Relaxed surfaces of AlBiB2O6 (R-3)

Miller indices refer to the conventional cell with roughly a = 4.8 Å, c = 15.5 Å. A slab's termination, or an adsorbate's site, needn't be the most stable one. Unless it was free, the lattice is the bulk crystal's, which may come from another functional.

A (10-14) slab (4 Al, 8 B, 4 Bi and 24 O atoms), relaxed in r2SCAN:
40
Lattice="4.7765 0 0 0 7.5499 0 0 0 24.9419" pbc="T T F"
O 4.414 1.611 7.542
O 1.048 5.575 7.71
B 0.068 2.776 8.094
Bi 2.501 0.725 8.181
O 1.436 3.011 8.226
O 3.529 6.167 8.24
B 0.14 6.265 8.429
Al 2.387 4.629 8.459
O 3.944 3.653 8.695
O 0.587 7.169 9.379
O 3.212 1.034 10.326
O 1.979 4.798 10.257
O 0.999 1.649 11.026
Bi 4.706 3.758 11.028
B 2.417 5.841 11.046
Al 0.023 0.019 11.07
B 2.358 1.742 11.169
O 3.766 6.004 11.197
O 1.544 6.605 11.782
O 2.901 2.612 12.077
O 4.263 0.41 12.865
O 0.844 3.967 13.16
O 3.399 4.568 13.745
B 0.03 1.28 13.773
O 1.389 1.373 13.916
Al 2.365 3.003 13.872
B 4.748 4.731 13.896
Bi 2.458 6.814 13.914
O 3.953 1.988 14.615
O 0.409 5.773 14.685
O 1.801 3.402 15.563
O 3.221 6.919 16.247
B 2.248 4.307 16.513
Al 0.002 5.943 16.483
O 0.953 0.011 16.716
O 3.635 4.405 16.701
B 2.321 0.246 16.848
Bi 4.664 2.297 16.761
O 1.34 4.996 17.232
O 2.751 1.411 17.399

A (10-17) slab (12 Al, 24 B, 12 Bi and 72 O atoms), relaxed in r2SCAN:
120
Lattice="9.5531 0 0 -2.3883 10.9427 0 0 0 26.1537" pbc="T T F"
O 8.268 0.858 7.432
O 3.45 0.863 7.579
Bi 0.226 3.298 7.583
O 1.11 1.339 7.683
B 2.493 1.707 7.878
B 7.292 1.657 7.945
O 5.985 1.434 7.957
O 4.445 7.866 8.195
O 2.534 3.017 8.315
O -0.386 7.917 8.273
Al 9.528 0.036 8.437
Al 4.827 0.137 8.441
O 7.837 2.883 8.542
B 4.838 9.126 8.52
B 0.056 9.171 8.563
O 1.423 9.449 8.599
O 6.205 9.405 8.572
O 3.925 10.045 8.974
O -0.852 10.141 8.988
Bi 2.532 7.35 9.14
Bi 7.2 7.289 9.151
O 0.854 4.532 9.305
O 5.739 4.543 9.36
O 3.468 5.29 9.703
O 8.222 5.282 9.779
B 4.857 5.41 9.866
B 0.015 5.451 9.924
O 4.454 0.708 10.145
O 9.109 0.765 10.08
Al 2.453 3.738 10.078
Al 7.148 3.745 10.161
B 4.846 1.994 10.486
O 5.306 6.544 10.541
B 0.018 1.976 10.57
O 1.367 2.185 10.572
O 0.564 6.504 10.555
O 6.181 2.217 10.689
O 3.91 2.905 10.853
Bi 2.355 0.041 11.142
Bi 7.054 0.016 11.138
O 8.705 2.911 11.079
O -1.588 8.097 11.136
O 3.201 8.101 11.164
O 0.989 8.88 11.644
O 5.769 8.898 11.652
O 1.953 4.447 11.817
B 2.343 9.008 11.782
B 7.128 9.021 11.762
O 6.689 4.471 11.927
Al 0.007 7.309 12.104
Al 4.79 7.313 12.118
B 2.405 5.584 12.422
O -1.865 10.096 12.404
O 2.883 10.081 12.437
B 7.161 5.63 12.471
O -1.038 5.817 12.611
O 3.755 5.785 12.63
Bi 4.78 3.634 13.036
O 1.522 6.493 12.992
O 6.304 6.565 13.02
O 8.025 0.729 13.134
Bi -0.004 3.66 13.117
O 3.255 0.801 13.162
O 1.021 1.509 13.524
O 5.814 1.477 13.543
B 2.372 1.71 13.732
B 7.168 1.664 13.682
O 4.253 8.141 13.749
O -0.495 8.155 13.716
Al 2.382 10.928 14.049
Al 7.151 10.924 14.036
O 7.641 2.823 14.227
O 2.824 2.847 14.337
B 0.046 9.229 14.372
B 4.813 9.216 14.392
O 6.173 9.339 14.502
O 1.399 9.357 14.509
Bi 2.421 7.253 15.012
Bi 7.276 7.278 15.015
O -0.813 10.135 14.99
O 3.976 10.14 15.017
O 5.625 4.383 15.074
O 0.867 4.389 15.3
O 8.149 5.077 15.465
O 4.213 0.79 15.599
O 9.024 0.75 15.612
O 3.409 5.109 15.582
B 4.759 5.318 15.583
B -0.07 5.3 15.667
Al 7.181 3.549 15.993
O 0.322 6.586 16.008
Al 2.323 3.556 16.076
O 5.221 6.529 16.073
B 4.761 1.843 16.229
B -0.08 1.884 16.288
O 6.108 2.012 16.374
O 1.309 2.004 16.451
O 3.922 2.762 16.849
O 8.591 2.751 16.793
Bi 7.13 0.005 17.003
Bi -0.144 10.887 17.014
O 3.241 8.096 17.165
O -1.537 8.192 17.18
O 6.493 4.411 17.611
O 0.965 8.788 17.555
O 5.736 8.831 17.582
B 2.333 9.066 17.591
B 7.103 9.111 17.634
Al -0.051 7.157 17.712
Al 4.801 7.258 17.717
O 2.242 4.277 17.839
O 2.774 10.32 17.881
O -2.057 10.371 17.959
B 7.037 5.637 18.208
O -1.208 5.86 18.196
B 2.283 5.587 18.275
O 3.666 5.955 18.471
Bi 4.55 3.996 18.57
O 1.326 6.431 18.575
O 6.062 6.436 18.722
